Relaxed point defects in Al2AsP (P-4m2)

Each is one defect in a periodic cell, named by the atoms that it adds and removes. Nearby atoms may have rearranged, and its site needn't be the most stable one. Unless it was free, the lattice is the bulk crystal's, which may come from another functional.

One interstitial P atom (Al24As12P13, charge -2, atomic moments summing to 0.5 μB), loosely relaxed in r2SCAN:
49
Lattice="-3.9431 -7.8862 -5.5773 3.9431 -7.8862 5.5773 -7.8862 3.9431 5.5773" pbc="T T T"
Al -3.728 -6.082 -4.055
P -5.835 -5.976 -2.853
P -1.947 -10.188 -2.482
P -1.953 -5.56 -2.474
Al -5.81 -3.971 -1.587
Al -1.975 -7.877 -1.474
Al -5.955 -7.865 -1.41
Al -1.958 -12.138 -1.313
Al -1.937 -3.629 -1.275
As -7.754 -3.959 -0.197
As -3.953 -7.873 -0.009
As -7.936 -7.824 0.034
As -3.967 -3.873 0.037
As 0.033 -11.976 0.062
As 0.033 -3.785 0.119
Al -0.027 -9.891 1.336
Al -3.96 -9.864 1.405
Al -3.993 -5.892 1.418
Al -0.065 -5.872 1.38
Al -8.071 -5.789 1.509
Al -8.069 -2.094 1.498
Al -3.989 -1.931 1.486
Al 0.18 -1.781 1.576
P -9.861 -3.886 1.821
P -5.938 -9.859 2.749
P -1.962 -9.846 2.714
P 1.905 -5.987 2.704
P -5.979 -5.898 2.759
P -2.017 -5.916 2.773
P -5.989 -1.963 2.79
P -1.958 -1.928 2.793
Al 1.845 -7.907 3.999
Al -5.943 -11.84 4.127
Al -5.962 -7.885 4.104
Al -2.037 -7.907 4.124
Al -5.937 -3.937 4.11
Al -1.967 -3.928 4.106
Al -5.967 -0.003 4.161
As 3.779 -7.897 5.389
As -7.9 -3.928 5.546
As -3.945 -3.948 5.544
As -4.004 -7.956 5.576
As -0.058 -7.897 5.55
As -0.034 -4.007 5.614
Al -0.002 -5.962 7.043
Al -3.954 -5.944 6.977
Al -3.974 -1.961 6.984
P -5.964 -5.873 8.27
P -1.995 -5.946 8.356

One interstitial As atom (Al24As13P12, charge +1), relaxed in r2SCAN:
49
Lattice="-3.9431 -7.8862 -5.5773 3.9431 -7.8862 5.5773 -7.8862 3.9431 5.5773" pbc="T T T"
Al -3.821 -5.876 -3.213
P -6.03 -5.907 -2.648
P -1.693 -5.897 -2.343
Al -2.07 -11.829 -1.609
Al -5.946 -7.927 -1.373
Al -5.972 -3.893 -1.364
Al -1.883 -7.972 -1.268
Al -1.887 -3.832 -1.266
As -3.935 -7.892 0.01
As -7.972 -3.929 0.001
As -3.948 -3.911 0.007
Al -3.925 -9.895 1.38
Al -7.888 -5.901 1.407
Al -3.916 -5.894 1.403
Al 0.001 -5.92 1.403
Al -7.952 -1.959 1.445
Al -3.961 -1.949 1.448
Al 0.024 -9.949 1.475
Al 0.016 -1.888 1.486
P -5.9 -9.885 2.671
P -5.89 -5.862 2.693
P -1.961 -5.925 2.749
P -1.974 -9.898 2.764
P -9.847 -5.829 2.776
P -5.938 -1.967 2.771
P -1.975 -1.943 2.782
Al -5.875 -11.904 3.951
Al -5.87 -7.853 3.952
Al 1.865 -7.922 3.961
Al -1.988 -7.905 4.089
Al -1.967 -3.951 4.085
Al -5.898 -3.949 4.096
Al -5.903 0.003 4.097
As -7.928 -7.723 5.268
As -3.977 -7.916 5.514
As 0.003 -7.926 5.506
As -3.926 -3.968 5.523
As 0.013 -3.964 5.51
As -3.973 -0.005 5.587
As -7.786 -4.025 5.654
As -7.793 0.081 5.66
As -6.942 -9.878 5.791
Al 0.044 -5.952 6.899
Al -3.915 -5.949 6.938
Al -3.939 -2.007 6.948
P -1.912 -5.989 8.238
P -5.877 -6.011 8.316
P -5.911 -1.99 8.285
As -3.995 -4.129 10.846

One interstitial As atom (Al24As13P12, charge +3), relaxed in r2SCAN:
49
Lattice="-3.9431 -7.8862 -5.5773 3.9431 -7.8862 5.5773 -7.8862 3.9431 5.5773" pbc="T T T"
P -1.961 -9.899 -2.769
P -6.06 -5.932 -2.67
Al -2.016 -11.88 -1.456
Al -1.98 -7.951 -1.441
Al -5.918 -7.946 -1.394
Al -5.906 -3.904 -1.438
Al -1.979 -3.89 -1.45
As 0.004 -11.839 0.006
As -3.938 -7.9 0.006
As -7.915 -3.956 0.019
As -3.944 -3.966 -0.011
As -0.017 -3.954 -0.01
As -0.047 0.007 0.039
As -7.86 -7.912 0.057
Al -3.917 -9.874 1.431
Al 0.014 -9.818 1.446
Al -3.906 -5.928 1.415
Al -0.038 -5.923 1.43
Al -3.856 -2.004 1.434
Al -7.905 -5.958 1.485
Al 0.018 -2.027 1.485
Al -0.238 -13.791 1.583
Al -7.65 -1.996 1.597
P -5.889 -5.833 2.74
P -5.922 -9.897 2.817
P -1.96 -9.883 2.764
P 1.963 -9.841 2.785
P -1.98 -5.932 2.799
P 1.933 -5.925 2.773
P -9.849 -1.972 2.759
P -1.935 -1.995 2.812
P -5.753 -2 2.882
Al -5.961 -12.005 4.025
Al -5.909 -7.765 4.007
Al -1.914 -7.922 4.077
Al 1.913 -7.861 4.096
Al -1.95 -3.97 4.141
Al -5.871 -3.96 4.203
Al -5.889 -0.041 4.21
As -3.914 -7.944 5.58
As -0.002 -7.917 5.593
As -3.894 -3.977 5.614
As 0.002 -3.968 5.606
As -7.89 -3.937 5.554
As -5.907 -9.88 5.68
Al -3.982 -5.931 7.035
Al -0.04 -5.944 7.003
Al -3.987 -2.006 7.042
P -2.004 -6.048 8.34

One interstitial As atom (Al24As13P12, charge -1), loosely relaxed in r2SCAN:
49
Lattice="-3.9431 -7.8862 -5.5773 3.9431 -7.8862 5.5773 -7.8862 3.9431 5.5773" pbc="T T T"
As -3.979 -7.869 -5.511
P -1.999 -9.988 -2.827
P -6.038 -5.906 -2.814
As -2.848 -6.302 -1.915
Al -2.039 -11.875 -1.451
Al -1.996 -3.923 -1.481
Al -5.899 -7.869 -1.446
Al -5.928 -3.975 -1.426
Al -2.003 -8.326 -1.193
As -0.094 -11.822 -0.018
As -7.893 -3.997 0.017
As -0.035 -3.953 -0.021
As -3.968 -3.882 0.041
As -4.05 -8.051 0.176
Al -7.625 -1.948 1.284
Al -3.942 -5.929 1.404
Al -0.02 -5.917 1.394
Al -0.037 -1.988 1.436
Al -0.025 -13.775 1.494
Al -0.005 -9.898 1.485
Al -7.875 -5.96 1.464
Al -3.94 -1.936 1.471
Al -4.036 -9.977 1.573
P -9.589 -1.159 2.057
P -1.962 -5.883 2.736
P -1.999 -9.884 2.809
P -5.908 -5.946 2.799
P 1.929 -5.922 2.777
P -5.859 -1.981 2.838
P -1.969 -1.967 2.806
P -5.999 -9.919 2.882
P 1.929 -9.766 2.858
Al -1.924 -7.85 4.052
Al -5.915 -3.983 4.138
Al -2.003 -3.944 4.136
Al -5.976 -11.87 4.213
Al -5.945 -7.914 4.182
Al 1.954 -7.823 4.168
Al -5.941 -0.005 4.16
As -3.855 -7.825 5.462
As -0.027 -7.865 5.592
As -7.854 -4.008 5.618
As -3.962 -3.969 5.598
As -0.057 -3.97 5.594
As -3.945 -0.023 5.579
Al -4.018 -5.952 7.048
Al -0.119 -5.919 7.047
Al -3.973 -1.99 7.03
P -2.06 -5.929 8.403

One interstitial As atom (Al24As13P12, charge -3), relaxed in r2SCAN:
49
Lattice="-3.9431 -7.8862 -5.5773 3.9431 -7.8862 5.5773 -7.8862 3.9431 5.5773" pbc="T T T"
Al -3.71 -6.102 -4.082
P -5.807 -5.985 -2.866
P -1.947 -10.201 -2.451
P -1.938 -5.54 -2.464
Al -1.962 -7.86 -1.599
Al -5.687 -3.965 -1.633
Al -5.93 -7.863 -1.403
Al -1.985 -12.116 -1.261
Al -1.907 -3.635 -1.258
As -7.579 -3.959 -0.255
As -3.914 -7.878 -0.021
As -7.913 -7.838 0.044
As 0.023 -11.986 0.074
As -3.918 -3.862 0.061
As 0.054 -3.782 0.129
Al -0.027 -9.882 1.306
Al -3.972 -9.857 1.434
Al -3.991 -5.898 1.417
Al -0.068 -5.867 1.37
Al -8.079 -5.783 1.48
As -9.852 -3.935 1.486
Al -8.076 -2.111 1.479
Al -3.987 -1.928 1.505
Al 0.196 -1.786 1.557
P -1.942 -9.828 2.699
P 1.892 -9.824 2.688
P 1.874 -5.951 2.714
P -5.94 -9.885 2.811
P -5.981 -5.901 2.757
P -2.018 -5.913 2.78
P -5.988 -1.962 2.796
P -1.948 -1.933 2.803
Al 1.733 -7.897 3.964
Al -5.979 -7.882 4.113
Al -2.07 -7.906 4.135
Al -5.937 -3.936 4.113
Al -1.977 -3.925 4.126
Al -5.953 -0.016 4.178
Al -5.942 -11.847 4.295
As 3.619 -7.909 5.337
As -7.918 -3.919 5.516
As -4.029 -7.947 5.593
As -0.117 -7.886 5.575
As -3.954 -3.948 5.572
As -0.064 -4.014 5.661
Al -3.957 -5.943 7.019
Al -3.973 -1.961 7.027
Al -0.022 -5.963 7.095
P -2.002 -5.929 8.426

One interstitial As atom (Al24As13P12, charge +2, atomic moments summing to 0.5 μB), relaxed in r2SCAN:
49
Lattice="-3.9431 -7.8862 -5.5773 3.9431 -7.8862 5.5773 -7.8862 3.9431 5.5773" pbc="T T T"
As -3.973 -7.855 -5.54
P -1.954 -9.861 -2.737
P -6.037 -5.909 -2.716
P -1.973 -5.906 -2.621
Al -1.981 -11.883 -1.478
Al -5.941 -7.909 -1.42
Al -1.964 -7.919 -1.36
Al -5.939 -3.897 -1.449
Al -1.983 -3.895 -1.357
As -3.965 -7.88 -0.007
As -7.951 -3.934 -0.013
As -3.989 -3.924 0.006
As 0 -3.92 0.04
Al -3.916 -9.879 1.344
Al -7.94 -5.93 1.444
Al -3.936 -5.907 1.402
Al -0.016 -5.917 1.439
Al -3.924 -1.97 1.443
Al 0.046 -9.842 1.47
Al 0.029 -1.983 1.509
Al -7.829 -1.982 1.61
Al -0.103 -13.782 1.659
P -5.927 -9.883 2.611
P -1.974 -9.881 2.731
P -5.928 -5.84 2.71
P 1.985 -9.863 2.819
P -1.99 -5.93 2.768
P -5.854 -1.972 2.842
P -1.967 -1.968 2.795
Al -5.964 -11.91 3.943
Al -5.914 -7.827 3.915
Al -1.944 -7.921 4.062
Al 1.936 -7.858 4.102
Al -5.909 -3.951 4.149
Al -1.962 -3.963 4.104
Al -5.939 -0.005 4.161
As -3.947 -7.942 5.541
As -3.928 -3.989 5.545
As 0.012 -3.981 5.541
As -5.97 -9.854 5.571
As -7.865 -7.899 5.573
As -0.014 -7.907 5.563
As -7.86 -3.954 5.598
As -3.968 0.011 5.575
Al -3.996 -1.998 6.929
Al -4 -5.932 6.995
Al -0.034 -5.933 6.975
P -2.016 -6.004 8.298
P -5.913 -1.986 8.329

One interstitial As atom (Al24As13P12, charge -2, atomic moments summing to 0.5 μB), loosely relaxed in r2SCAN:
49
Lattice="-3.9431 -7.8862 -5.5773 3.9431 -7.8862 5.5773 -7.8862 3.9431 5.5773" pbc="T T T"
Al -3.764 -6.046 -4.067
P -5.844 -5.978 -2.858
P -1.95 -10.198 -2.49
P -1.963 -5.543 -2.47
Al -5.783 -3.971 -1.604
Al -1.978 -7.874 -1.451
Al -5.946 -7.868 -1.416
Al -1.97 -12.139 -1.315
Al -1.938 -3.62 -1.271
As -7.707 -3.96 -0.212
As 0.024 -11.962 0.049
As -3.956 -7.876 0.001
As -7.923 -7.837 0.032
As -3.961 -3.87 0.041
As 0.033 -3.797 0.111
Al -0.029 -9.888 1.33
Al -3.965 -9.868 1.416
Al -3.987 -5.89 1.419
Al -0.061 -5.874 1.381
Al -8.032 -5.819 1.502
Al -8.033 -2.059 1.495
Al -3.99 -1.93 1.487
Al 0.146 -1.816 1.57
As -9.84 -3.874 1.759
P -1.957 -9.842 2.709
P 1.901 -5.989 2.707
P -5.942 -9.869 2.763
P -5.965 -5.9 2.769
P -2.013 -5.917 2.771
P -5.978 -1.956 2.798
P -1.966 -1.937 2.799
Al 1.822 -7.913 3.993
Al -5.96 -7.891 4.107
Al -2.039 -7.907 4.121
Al -5.938 -3.934 4.112
Al -1.972 -3.934 4.112
Al -5.938 -11.843 4.157
Al -5.959 0.001 4.169
As 3.747 -7.902 5.382
As -3.949 -3.951 5.549
As -7.897 -3.926 5.548
As -4.003 -7.942 5.576
As -0.071 -7.895 5.554
As -0.041 -4.006 5.619
Al -0.015 -5.961 7.048
Al -3.958 -5.939 6.989
Al -3.974 -1.968 6.991
P -5.974 -5.876 8.267
P -1.999 -5.943 8.369

One interstitial Al atom (Al25As12P12, charge +3), relaxed in r2SCAN:
49
Lattice="-3.9431 -7.8862 -5.5773 3.9431 -7.8862 5.5773 -7.8862 3.9431 5.5773" pbc="T T T"
P -1.99 -9.809 -2.804
P -1.994 -5.962 -2.799
P -5.982 -5.917 -2.762
Al -5.847 -3.925 -1.508
Al -2.006 -11.904 -1.379
Al -5.937 -7.896 -1.432
Al -2.011 -3.867 -1.377
Al -1.997 -7.887 -1.26
As -4.005 -7.884 0.04
As 0.02 -7.882 0.037
As -3.981 -3.96 0.027
As -7.886 -3.941 0.027
As -0.038 -0.004 0.009
Al -0.137 -13.707 1.442
Al -3.96 -9.863 1.45
Al -9.879 -3.942 1.4
Al -0.136 -2.069 1.447
Al -3.96 -1.968 1.442
Al -0.032 -9.847 1.46
Al -7.782 -6.011 1.46
Al -3.943 -5.925 1.473
Al -0.032 -5.919 1.467
Al -7.788 -1.871 1.46
P 1.959 -9.868 2.783
P -5.929 -9.836 2.789
P -1.998 -9.843 2.798
P -5.893 -5.913 2.836
P -1.982 -5.915 2.806
P -5.895 -1.977 2.828
P -2.022 -1.981 2.819
Al -5.928 -11.828 4.015
Al -5.91 -7.893 4.149
Al -1.975 -7.876 4.143
Al 1.846 -7.884 4.059
Al -2.004 -3.959 4.147
Al -5.916 0.008 4.135
Al -5.911 -3.944 4.165
As -3.947 -7.863 5.578
As -0.01 -7.887 5.595
As -7.893 -7.847 5.566
As -3.952 -3.942 5.595
As -0.032 -3.925 5.578
As -7.895 -0.038 5.561
As -3.961 -0.022 5.577
Al -3.957 -5.901 7.012
Al -0.032 -5.901 6.996
Al -3.948 -1.984 7.014
P -1.99 -5.931 8.356
P -5.918 -1.96 8.357

As in place of one Al atom (Al47As25P24, charge +2), relaxed in r2SCAN:
96
Lattice="0 7.8862 11.1547 7.8862 -11.8293 0 7.8862 11.8293 0" pbc="T T T"
As 3.945 -3.945 0.005
As 11.827 -3.945 0.006
As 3.962 -0.015 0.001
As 11.81 -0.012 0.004
As 3.959 3.955 0.004
As 7.887 3.952 0
As 11.813 3.954 0.005
As 7.888 -9.861 1.417
Al 3.956 -1.983 1.446
Al 7.886 -1.982 1.433
Al 11.818 -1.983 1.446
Al 3.972 1.969 1.39
Al 7.885 1.97 1.423
Al 11.799 1.971 1.395
Al 3.956 5.923 1.448
Al 7.887 5.923 1.441
Al 11.817 5.923 1.448
Al 7.886 -5.877 1.505
Al 7.887 9.818 1.506
P 5.902 -5.902 2.798
P 9.868 -5.901 2.798
P 5.921 -1.974 2.788
P 9.85 -1.974 2.787
P 1.95 1.972 2.789
P 5.904 1.971 2.788
P 9.864 1.972 2.789
P 13.821 1.972 2.789
P 5.92 5.912 2.792
P 9.852 5.912 2.792
P 5.903 9.84 2.796
P 9.869 9.839 2.797
Al 5.908 -3.929 4.149
Al 9.865 -3.928 4.149
Al 5.911 -0.004 4.126
Al 9.861 -0.004 4.125
Al 5.915 3.943 4.134
Al 9.856 3.943 4.134
Al 1.951 3.995 4.164
Al 13.821 3.993 4.163
Al 5.916 7.867 4.151
Al 9.856 7.866 4.152
Al 5.939 11.777 4.156
Al 9.83 11.775 4.156
As 7.886 -3.939 5.574
As 3.934 0.014 5.563
As 7.885 0.002 5.56
As 11.835 0.015 5.563
As 3.94 3.93 5.577
As 7.885 3.931 5.575
As 11.831 3.93 5.578
As 3.946 7.883 5.587
As 7.885 7.877 5.586
As 11.826 7.883 5.587
As 7.884 11.827 5.601
As 7.885 15.781 5.604
Al 7.886 -5.891 7.028
Al 7.887 -1.964 6.995
Al 3.936 1.966 7.027
Al 7.887 1.96 7.009
Al 11.839 1.965 7.027
Al 3.939 5.913 7.021
Al 7.888 5.901 7.014
Al 11.835 5.913 7.021
Al 7.886 9.84 7.026
Al 3.971 9.862 7.002
Al 11.802 9.862 7.003
Al 7.887 13.803 7.034
P 5.907 -1.966 8.338
P 9.865 -1.966 8.339
P 5.922 1.961 8.37
P 9.85 1.959 8.372
P 1.961 5.925 8.382
P 5.914 5.898 8.36
P 9.859 5.899 8.361
P 13.81 5.926 8.383
P 5.919 9.855 8.371
P 9.851 9.855 8.37
P 5.918 13.808 8.375
P 9.854 13.808 8.373
Al 5.851 -0.023 9.685
Al 9.922 -0.024 9.686
Al 1.978 3.948 9.72
Al 5.909 3.935 9.714
Al 9.864 3.935 9.714
Al 13.795 3.948 9.722
Al 2.037 7.916 9.684
Al 5.928 7.873 9.697
Al 9.847 7.874 9.698
Al 13.735 7.917 9.686
Al 5.929 11.829 9.706
Al 9.845 11.829 9.705
As 7.885 0.03 11.144
As 7.886 3.92 11.147
As 7.886 7.878 11.15
As 7.886 19.682 11.14
As 7.886 15.793 11.151

P in place of one Al atom (Al47As24P25, charge +2), relaxed in r2SCAN:
96
Lattice="0 7.8862 11.1547 7.8862 -11.8293 0 7.8862 11.8293 0" pbc="T T T"
As 7.889 -11.777 0.042
As 7.888 -7.942 0.048
As 3.947 -3.947 0.004
As 11.827 -3.947 0.005
As 11.812 -0.014 0.002
As 3.96 3.955 0.003
As 7.888 3.953 0
As 11.815 3.954 0.004
P 7.889 -9.861 1.428
Al 3.957 -1.985 1.444
Al 7.887 -1.993 1.428
Al 11.819 -1.984 1.444
Al 3.95 1.968 1.384
Al 7.888 1.968 1.421
Al 11.825 1.97 1.389
Al 3.958 5.922 1.448
Al 7.888 5.929 1.44
Al 11.818 5.922 1.447
Al 7.888 -5.902 1.504
Al 7.888 9.84 1.503
P 1.859 1.972 2.728
P 13.916 1.972 2.729
P 5.904 -5.903 2.796
P 9.87 -5.902 2.797
P 5.923 -1.977 2.786
P 9.85 -1.976 2.784
P 5.891 1.97 2.778
P 9.879 1.971 2.781
P 5.922 5.909 2.792
P 9.852 5.91 2.791
P 5.905 9.837 2.793
P 9.869 9.837 2.793
Al 5.909 -3.93 4.148
Al 9.867 -3.928 4.148
Al 5.908 -0.003 4.119
Al 9.867 -0.003 4.119
Al 5.912 3.938 4.132
Al 9.863 3.939 4.133
Al 1.936 3.986 4.149
Al 13.84 3.984 4.148
Al 5.958 11.783 4.136
Al 9.814 11.782 4.136
Al 5.918 7.865 4.15
Al 9.857 7.864 4.151
As 3.923 0.019 5.547
As 11.85 0.02 5.547
As 7.888 -3.939 5.572
As 7.887 0.002 5.55
As 3.928 3.922 5.569
As 7.886 3.925 5.571
As 11.846 3.922 5.568
As 3.947 7.883 5.587
As 7.887 7.875 5.585
As 11.827 7.882 5.586
As 7.885 11.827 5.602
As 7.887 15.782 5.609
Al 7.887 -5.887 7.031
Al 7.89 -1.962 6.989
Al 3.939 1.96 7.027
Al 7.889 1.954 7.009
Al 11.84 1.96 7.026
Al 3.932 5.91 7.018
Al 7.89 5.895 7.011
Al 11.845 5.91 7.018
Al 7.887 9.838 7.025
Al 3.977 9.868 6.994
Al 11.8 9.866 6.995
Al 7.888 13.802 7.035
P 5.908 -1.965 8.331
P 9.867 -1.965 8.333
P 5.927 1.947 8.377
P 9.848 1.947 8.378
P 1.957 5.933 8.389
P 5.912 5.892 8.355
P 9.864 5.893 8.357
P 13.816 5.935 8.392
P 5.92 9.854 8.37
P 9.853 9.854 8.368
P 5.919 13.809 8.376
P 9.856 13.809 8.375
Al 5.863 -0.037 9.699
Al 9.913 -0.036 9.699
Al 5.912 3.929 9.711
Al 9.864 3.929 9.711
Al 1.979 3.951 9.722
Al 13.797 3.951 9.722
Al 2.031 7.927 9.695
Al 5.929 7.869 9.693
Al 9.849 7.871 9.694
Al 13.746 7.93 9.697
Al 5.931 11.829 9.705
Al 9.846 11.828 9.704
As 7.888 3.9 11.148
As 7.888 7.873 11.147
As 3.963 7.869 11.153
As 7.887 15.806 11.153
